Relaxed structures from a DFT study of the etch step (*C)3SiH + HF(g) + H2O(g) → (*C)3SiF + H2(g) + H2O(g) (HF replacing H, with H2O as the proton's relay) on 4H-SiC(0001), with one H on each top Si atom

They can include metastable forms, forms that only their symmetry keeps from distorting, and reference structures, such as a clean host or a free molecule. Many lattices were held, and may come from another functional. Learned potentials proposed many of the starting structures, and made any amorphous part.

A slab (48 C, 1 F, 27 H, 1 O and 48 Si atoms), relaxed in r2SCAN+rVV10 with the first 36 atoms held:
125
Lattice="10.6518 0 0 -5.3259 9.2248 0 0 0 27.5" pbc="T T F"
H 0 0 6
H 5.326 0 6
H 2.663 1.537 6
H 7.989 1.537 6
H 0 3.075 6
H 5.326 3.075 6
H -2.663 4.612 6
H 2.663 4.612 6
H 0 6.15 6
H 5.326 6.15 6
H -2.663 7.687 6
H 2.663 7.687 6
C 0 0 7.098
C 5.326 0 7.098
C 2.663 1.537 7.098
C 7.989 1.537 7.098
C 0 3.075 7.098
C 5.326 3.075 7.098
C -2.663 4.612 7.098
C 2.663 4.612 7.098
C 0 6.15 7.098
C 5.326 6.15 7.098
C -2.663 7.687 7.098
C 2.663 7.687 7.098
Si 3.551 0 7.729
Si 8.877 0 7.729
Si 0.888 1.537 7.729
Si 6.214 1.537 7.729
Si -1.775 3.075 7.729
Si 3.551 3.075 7.729
Si 0.888 4.612 7.729
Si 6.213 4.612 7.729
Si -1.775 6.15 7.729
Si 3.551 6.15 7.729
Si -4.438 7.687 7.729
Si 0.888 7.687 7.729
C 3.551 0 9.615
C 8.877 0 9.615
C 0.888 1.537 9.615
C 6.214 1.538 9.615
C -1.775 3.075 9.615
C 3.551 3.075 9.615
C 0.888 4.612 9.615
C 6.214 4.612 9.615
C -1.775 6.15 9.615
C 3.551 6.15 9.615
C -4.438 7.687 9.615
C 0.888 7.688 9.615
Si 0 0 10.244
Si 5.326 0 10.244
Si 2.663 1.537 10.244
Si 7.989 1.538 10.244
Si 0 3.075 10.243
Si 5.326 3.075 10.244
Si -2.663 4.612 10.244
Si 2.663 4.612 10.244
Si 0 6.15 10.243
Si 5.326 6.15 10.243
Si -2.663 7.688 10.243
Si 2.663 7.687 10.243
C 0 0 12.126
C 5.326 0 12.125
C 2.664 1.537 12.126
C 7.989 1.538 12.126
C 0 3.075 12.125
C 5.327 3.075 12.127
C -2.663 4.612 12.126
C 2.663 4.612 12.126
C 5.325 6.15 12.125
C 0 6.15 12.125
C -2.663 7.688 12.125
C 2.663 7.688 12.125
Si 1.775 0 12.76
Si 7.101 0 12.761
Si -0.888 1.537 12.761
Si 4.439 1.538 12.762
Si 1.776 3.074 12.759
Si 7.102 3.075 12.764
Si -0.888 4.612 12.757
Si 4.439 4.612 12.762
Si -3.551 6.15 12.759
Si 1.776 6.15 12.757
Si -0.888 7.689 12.758
Si 4.439 7.687 12.761
C 7.101 0 14.649
C -0.887 4.612 14.65
C -3.552 6.151 14.648
C 1.776 0 14.652
C -0.887 1.537 14.651
C 4.44 1.538 14.653
C 1.775 3.074 14.651
C 7.102 3.075 14.655
C 4.438 4.612 14.654
C 1.776 6.15 14.651
C -0.888 7.688 14.651
C 4.438 7.688 14.652
Si 0 6.15 15.248
Si 0 0 15.271
Si 5.328 0.001 15.271
Si 2.665 1.537 15.269
Si 7.989 1.536 15.28
Si 0 3.073 15.265
Si 5.328 3.075 15.278
Si -2.665 4.615 15.27
Si 2.663 4.611 15.265
Si 5.326 6.151 15.271
Si -2.665 7.686 15.267
Si 2.663 7.69 15.269
H 0.003 6.155 16.747
H 0.002 0 16.76
H 2.662 1.538 16.759
H 7.991 1.524 16.764
H 0 3.082 16.757
H 5.325 3.075 16.766
H -2.657 4.635 16.757
H 2.653 4.613 16.757
H 5.329 6.152 16.76
H -2.661 7.683 16.758
H 2.661 7.687 16.758
H 0.001 9.22 16.76
H -0.661 5.244 18.329
F 7.892 3.051 18.83
H -2.058 3.681 18.962
O -0.835 4.743 19.137
H 0.004 4.329 19.364

A slab (48 C, 1 F, 27 H, 1 O and 48 Si atoms), relaxed in r2SCAN+rVV10 with the first 36 atoms held:
125
Lattice="10.6518 0 0 -5.3259 9.2248 0 0 0 27.5" pbc="T T F"
H 0 0 6
H 5.326 0 6
H 2.663 1.537 6
H 7.989 1.537 6
H 0 3.075 6
H 5.326 3.075 6
H -2.663 4.612 6
H 2.663 4.612 6
H 0 6.15 6
H 5.326 6.15 6
H -2.663 7.687 6
H 2.663 7.687 6
C 0 0 7.098
C 5.326 0 7.098
C 2.663 1.537 7.098
C 7.989 1.537 7.098
C 0 3.075 7.098
C 5.326 3.075 7.098
C -2.663 4.612 7.098
C 2.663 4.612 7.098
C 0 6.15 7.098
C 5.326 6.15 7.098
C -2.663 7.687 7.098
C 2.663 7.687 7.098
Si 3.551 0 7.729
Si 8.877 0 7.729
Si 0.888 1.537 7.729
Si 6.214 1.537 7.729
Si -1.775 3.075 7.729
Si 3.551 3.075 7.729
Si 0.888 4.612 7.729
Si 6.213 4.612 7.729
Si -1.775 6.15 7.729
Si 3.551 6.15 7.729
Si -4.438 7.687 7.729
Si 0.888 7.687 7.729
C 3.551 0 9.615
C 8.877 0 9.615
C 0.888 1.537 9.615
C 6.213 1.537 9.615
C -1.775 3.075 9.615
C 3.551 3.075 9.615
C 0.888 4.612 9.615
C 6.214 4.612 9.615
C -1.775 6.15 9.615
C 3.551 6.15 9.615
C -4.438 7.687 9.615
C 0.888 7.687 9.615
Si 0 0 10.244
Si 5.326 0 10.244
Si 2.663 1.537 10.244
Si 7.989 1.537 10.243
Si 0.001 3.075 10.243
Si 5.326 3.075 10.243
Si -2.663 4.612 10.243
Si 2.663 4.612 10.244
Si 0 6.15 10.243
Si 5.326 6.15 10.244
Si -2.663 7.687 10.244
Si 2.663 7.687 10.244
C 0 0 12.125
C 5.326 0 12.125
C 2.663 1.537 12.125
C 7.989 1.537 12.125
C 0.001 3.075 12.126
C 5.326 3.074 12.126
C -2.663 4.612 12.127
C 2.664 4.612 12.125
C 0 6.15 12.125
C 5.326 6.15 12.126
C -2.663 7.687 12.126
C 2.663 7.687 12.125
Si 1.775 0 12.761
Si -0.888 1.537 12.761
Si 4.438 1.537 12.761
Si 1.776 3.075 12.761
Si 7.1 3.072 12.757
Si -0.885 4.612 12.758
Si 4.438 4.612 12.761
Si 1.776 6.15 12.761
Si -3.552 6.152 12.759
Si -0.887 7.687 12.761
Si 4.438 7.688 12.761
Si 1.775 9.224 12.76
C 1.775 3.075 14.65
C 1.775 6.149 14.649
C 1.775 -0.001 14.652
C 7.101 0 14.65
C -0.888 1.536 14.65
C 4.438 1.538 14.651
C 7.103 3.077 14.654
C -0.89 4.612 14.654
C 4.437 4.613 14.652
C -3.548 6.147 14.656
C -0.887 7.688 14.651
C 4.439 7.686 14.651
Si -2.662 4.611 15.216
Si 5.326 0.001 15.272
Si 2.663 1.538 15.271
Si 7.991 1.533 15.271
Si 0.002 3.07 15.274
Si 5.322 3.076 15.272
Si 2.661 4.613 15.273
Si 5.322 6.149 15.273
Si 0.002 6.154 15.276
Si -2.659 7.69 15.274
Si 2.662 7.686 15.271
Si -5.326 9.223 15.271
H 5.327 0.003 16.76
H 2.661 1.54 16.76
H 7.988 1.53 16.759
H 0.007 3.069 16.761
H 5.32 3.073 16.76
H 2.66 4.613 16.762
F 7.987 4.606 16.835
H 0.009 6.156 16.761
H 5.318 6.155 16.761
H -2.66 7.694 16.762
H 2.661 7.686 16.76
H 5.325 9.221 16.76
H -1.396 4.619 18.392
O -0.656 4.759 18.994
H -0.297 7.275 19.268
H -0.243 8.018 19.303
H -0.822 4.163 19.73

A slab (48 C, 1 F, 27 H, 1 O and 48 Si atoms), relaxed in r2SCAN+rVV10 with the first 36 atoms held:
125
Lattice="10.6518 0 0 -5.3259 9.2248 0 0 0 27.5" pbc="T T F"
H 0 0 6
H 5.326 0 6
H 2.663 1.537 6
H 7.989 1.537 6
H 0 3.075 6
H 5.326 3.075 6
H -2.663 4.612 6
H 2.663 4.612 6
H 0 6.15 6
H 5.326 6.15 6
H -2.663 7.687 6
H 2.663 7.687 6
C 0 0 7.098
C 5.326 0 7.098
C 2.663 1.537 7.098
C 7.989 1.537 7.098
C 0 3.075 7.098
C 5.326 3.075 7.098
C -2.663 4.612 7.098
C 2.663 4.612 7.098
C 0 6.15 7.098
C 5.326 6.15 7.098
C -2.663 7.687 7.098
C 2.663 7.687 7.098
Si 3.551 0 7.729
Si 8.877 0 7.729
Si 0.888 1.537 7.729
Si 6.214 1.537 7.729
Si -1.775 3.075 7.729
Si 3.551 3.075 7.729
Si 0.888 4.612 7.729
Si 6.213 4.612 7.729
Si -1.775 6.15 7.729
Si 3.551 6.15 7.729
Si -4.438 7.687 7.729
Si 0.888 7.687 7.729
C 3.551 0 9.615
C 8.877 0 9.614
C 0.888 1.537 9.615
C 6.213 1.537 9.615
C -1.776 3.075 9.615
C 3.551 3.075 9.614
C 0.888 4.612 9.615
C 6.214 4.612 9.615
C -1.775 6.15 9.615
C 3.551 6.15 9.615
C -4.438 7.687 9.615
C 0.888 7.687 9.615
Si 0 0 10.243
Si 5.326 0 10.244
Si 2.663 1.537 10.242
Si 7.989 1.537 10.243
Si 0 3.075 10.243
Si 5.326 3.075 10.243
Si -2.663 4.613 10.244
Si 2.663 4.612 10.243
Si 0 6.15 10.243
Si 5.326 6.15 10.244
Si -2.663 7.687 10.244
Si 2.663 7.688 10.243
C 0 0 12.125
C 5.326 0 12.126
C 2.663 1.537 12.124
C 7.989 1.537 12.125
C -0.001 3.075 12.125
C 5.326 3.075 12.125
C -2.663 4.613 12.126
C 2.663 4.612 12.124
C 5.326 6.15 12.126
C 0 6.15 12.125
C -2.663 7.687 12.125
C 2.663 7.688 12.125
Si 1.775 0 12.76
Si 7.101 0 12.76
Si 4.438 1.537 12.76
Si 9.763 1.537 12.758
Si 1.776 3.074 12.755
Si 7.101 3.075 12.76
Si -0.889 4.613 12.759
Si 4.439 4.613 12.76
Si -3.55 6.15 12.764
Si 1.776 6.15 12.757
Si -0.889 7.688 12.762
Si 4.439 7.687 12.761
C 1.775 0.001 14.648
C 1.776 3.075 14.649
C 7.1 3.074 14.649
C 1.776 6.151 14.646
C 7.101 0 14.652
C 4.438 1.537 14.652
C 9.763 1.537 14.651
C -0.888 4.613 14.653
C 4.438 4.612 14.653
C -3.55 6.15 14.654
C -0.889 7.688 14.652
C 4.439 7.687 14.653
Si 0 3.075 15.249
Si 0.002 0 15.269
Si 2.663 1.535 15.266
Si 7.986 1.538 15.268
Si 5.326 3.074 15.27
Si 2.663 4.614 15.259
Si 7.986 4.611 15.277
Si 0.001 6.153 15.265
Si 5.328 6.15 15.274
Si -2.665 7.689 15.281
Si 2.663 7.687 15.266
Si -0.001 9.224 15.271
H 0.007 3.063 16.747
H 0.002 0.005 16.759
H 5.327 0 16.761
H 2.656 1.543 16.756
H 7.989 1.538 16.758
H 5.327 3.074 16.759
H 2.651 4.612 16.753
H 7.987 4.596 16.762
H 5.327 6.149 16.763
H 0.018 6.151 16.754
H -2.67 7.703 16.765
H 2.658 7.681 16.757
H 0.162 4.032 18.424
F -1.928 6.201 18.736
H -1.195 5.625 18.932
H 0.911 5.153 19.147
O 0.09 4.649 19.165

A slab (48 C, 1 F, 27 H, 1 O and 48 Si atoms), relaxed in r2SCAN+rVV10 with the first 36 atoms held:
125
Lattice="10.6518 0 0 -5.3259 9.2248 0 0 0 27.5" pbc="T T F"
H 0 0 6
H 5.326 0 6
H 2.663 1.537 6
H 7.989 1.537 6
H 0 3.075 6
H 5.326 3.075 6
H -2.663 4.612 6
H 2.663 4.612 6
H 0 6.15 6
H 5.326 6.15 6
H -2.663 7.687 6
H 2.663 7.687 6
C 0 0 7.098
C 5.326 0 7.098
C 2.663 1.537 7.098
C 7.989 1.537 7.098
C 0 3.075 7.098
C 5.326 3.075 7.098
C -2.663 4.612 7.098
C 2.663 4.612 7.098
C 0 6.15 7.098
C 5.326 6.15 7.098
C -2.663 7.687 7.098
C 2.663 7.687 7.098
Si 3.551 0 7.729
Si 8.877 0 7.729
Si 0.888 1.537 7.729
Si 6.214 1.537 7.729
Si -1.775 3.075 7.729
Si 3.551 3.075 7.729
Si 0.888 4.612 7.729
Si 6.213 4.612 7.729
Si -1.775 6.15 7.729
Si 3.551 6.15 7.729
Si -4.438 7.687 7.729
Si 0.888 7.687 7.729
C 3.551 0 9.615
C 8.877 0 9.615
C 0.887 1.537 9.615
C 6.214 1.537 9.615
C -1.776 3.075 9.615
C 3.551 3.075 9.615
C 0.887 4.612 9.615
C 6.214 4.613 9.615
C -1.775 6.15 9.615
C 3.551 6.15 9.615
C -4.438 7.687 9.615
C 0.888 7.687 9.615
Si 0 0 10.244
Si 5.326 -0.001 10.243
Si 2.663 1.537 10.243
Si 7.989 1.537 10.243
Si 0 3.075 10.244
Si 5.326 3.075 10.242
Si -2.663 4.613 10.244
Si 2.663 4.613 10.243
Si 0 6.15 10.244
Si 5.326 6.15 10.244
Si -2.663 7.687 10.245
Si 2.663 7.687 10.244
C 0 0 12.126
C 2.662 1.537 12.125
C 7.989 1.537 12.125
C 0 3.075 12.126
C 5.326 3.075 12.124
C -2.663 4.613 12.126
C 2.663 4.612 12.125
C 0 6.15 12.126
C 5.327 6.15 12.126
C -2.663 7.687 12.127
C 2.663 7.687 12.126
C 0 9.224 12.125
Si 1.775 -0.001 12.762
Si 7.102 -0.001 12.76
Si -0.887 1.537 12.761
Si 4.438 1.536 12.756
Si 1.775 3.075 12.759
Si 7.103 3.075 12.757
Si -0.888 4.613 12.762
Si 4.438 4.613 12.756
Si 1.775 6.15 12.761
Si -3.55 6.15 12.764
Si -0.888 7.687 12.762
Si 4.438 7.688 12.761
C 4.437 1.535 14.648
C 1.775 3.075 14.65
C 7.102 3.074 14.649
C 4.438 4.612 14.648
C 1.775 0 14.653
C 7.102 -0.001 14.651
C -0.888 1.537 14.653
C -0.889 4.612 14.653
C 1.775 6.149 14.653
C -3.55 6.15 14.656
C -0.887 7.687 14.653
C 4.439 7.687 14.652
Si 5.325 3.073 15.241
Si 2.661 1.538 15.266
Si 7.989 1.536 15.268
Si -0.001 3.076 15.27
Si -2.663 4.613 15.277
Si 2.662 4.612 15.265
Si -0.001 6.15 15.274
Si 5.327 6.15 15.27
Si -2.662 7.688 15.282
Si 2.664 7.687 15.27
Si -5.325 9.224 15.274
Si 0.001 9.223 15.267
H 5.323 3.059 16.74
H 5.33 0.012 16.757
H 7.983 1.54 16.759
H 2.67 1.551 16.756
H 0.003 3.075 16.76
H 2.674 4.606 16.757
H 7.984 4.599 16.764
H 0.001 6.149 16.763
H 5.312 6.143 16.758
H -2.66 7.694 16.767
H 2.663 7.688 16.76
H 5.325 9.224 16.763
H 5.049 4.07 18.293
F -3.498 6.18 18.821
H 6.411 5.6 18.95
O 5.159 4.575 19.11
H 5.298 3.917 19.799

A slab (48 C, 1 F, 27 H, 1 O and 48 Si atoms), relaxed in r2SCAN+rVV10 with the first 36 atoms held:
125
Lattice="10.6518 0 0 -5.3259 9.2248 0 0 0 27.5" pbc="T T F"
H 0 0 6
H 5.326 0 6
H 2.663 1.537 6
H 7.989 1.537 6
H 0 3.075 6
H 5.326 3.075 6
H -2.663 4.612 6
H 2.663 4.612 6
H 0 6.15 6
H 5.326 6.15 6
H -2.663 7.687 6
H 2.663 7.687 6
C 0 0 7.098
C 5.326 0 7.098
C 2.663 1.537 7.098
C 7.989 1.537 7.098
C 0 3.075 7.098
C 5.326 3.075 7.098
C -2.663 4.612 7.098
C 2.663 4.612 7.098
C 0 6.15 7.098
C 5.326 6.15 7.098
C -2.663 7.687 7.098
C 2.663 7.687 7.098
Si 3.551 0 7.729
Si 8.877 0 7.729
Si 0.888 1.537 7.729
Si 6.214 1.537 7.729
Si -1.775 3.075 7.729
Si 3.551 3.075 7.729
Si 0.888 4.612 7.729
Si 6.213 4.612 7.729
Si -1.775 6.15 7.729
Si 3.551 6.15 7.729
Si -4.438 7.687 7.729
Si 0.888 7.687 7.729
C 3.551 0 9.615
C 8.877 0 9.615
C 0.888 1.537 9.615
C 6.214 1.537 9.615
C -1.775 3.075 9.615
C 3.551 3.075 9.615
C 0.888 4.612 9.615
C 6.214 4.612 9.615
C -1.775 6.15 9.615
C 3.551 6.15 9.615
C -4.438 7.687 9.615
C 0.888 7.687 9.615
Si 0 0 10.244
Si 5.326 0 10.244
Si 2.663 1.538 10.243
Si 7.989 1.537 10.243
Si 0 3.075 10.244
Si 5.326 3.075 10.243
Si -2.662 4.612 10.243
Si 2.663 4.612 10.244
Si 0 6.149 10.244
Si 5.326 6.15 10.242
Si -2.663 7.688 10.243
Si 2.663 7.687 10.244
C 0 0 12.126
C 5.326 0 12.126
C 2.663 1.538 12.126
C 7.99 1.537 12.125
C 0 3.075 12.126
C 5.326 3.075 12.125
C -2.662 4.612 12.125
C 2.663 4.612 12.126
C 0 6.15 12.126
C 5.326 6.15 12.125
C -2.662 7.688 12.125
C 2.663 7.687 12.126
Si 1.776 0 12.759
Si 7.102 0 12.761
Si -0.887 1.538 12.762
Si 4.438 1.538 12.76
Si 1.775 3.075 12.762
Si 7.102 3.073 12.758
Si -0.887 4.612 12.763
Si 4.438 4.612 12.759
Si -3.55 6.15 12.756
Si 1.775 6.149 12.762
Si -0.887 7.687 12.76
Si 4.438 7.688 12.759
C 7.101 3.072 14.647
C -3.55 6.15 14.647
C 1.776 0 14.651
C 7.102 -0.001 14.652
C -0.887 1.537 14.653
C 4.438 1.538 14.652
C 1.775 3.075 14.653
C -0.888 4.612 14.655
C 4.439 4.612 14.653
C 1.775 6.149 14.652
C -0.887 7.688 14.652
C 4.439 7.687 14.653
Si 0 0.001 15.268
Si 5.326 0 15.27
Si 2.663 1.539 15.27
Si 7.989 1.537 15.271
Si 0 3.075 15.281
Si 5.328 3.074 15.267
Si 2.661 4.612 15.273
Si 7.988 4.609 15.263
Si 0 6.149 15.28
Si 5.328 6.149 15.253
Si -2.661 7.688 15.26
Si 2.661 7.686 15.271
H 7.965 4.605 16.749
H 5.326 0.004 16.76
H 2.663 1.534 16.76
H 7.987 1.541 16.76
H 0.002 3.071 16.767
H 5.332 3.079 16.758
H 2.666 4.613 16.762
H 5.336 6.149 16.752
H 0.002 6.157 16.765
H -2.669 7.685 16.753
H 2.665 7.685 16.76
H -5.322 9.219 16.759
H 6.723 5.917 18.33
F -1.11 4.786 18.824
H -1.95 5.213 18.957
O -3.393 5.966 19.132
H -3.299 6.907 19.313
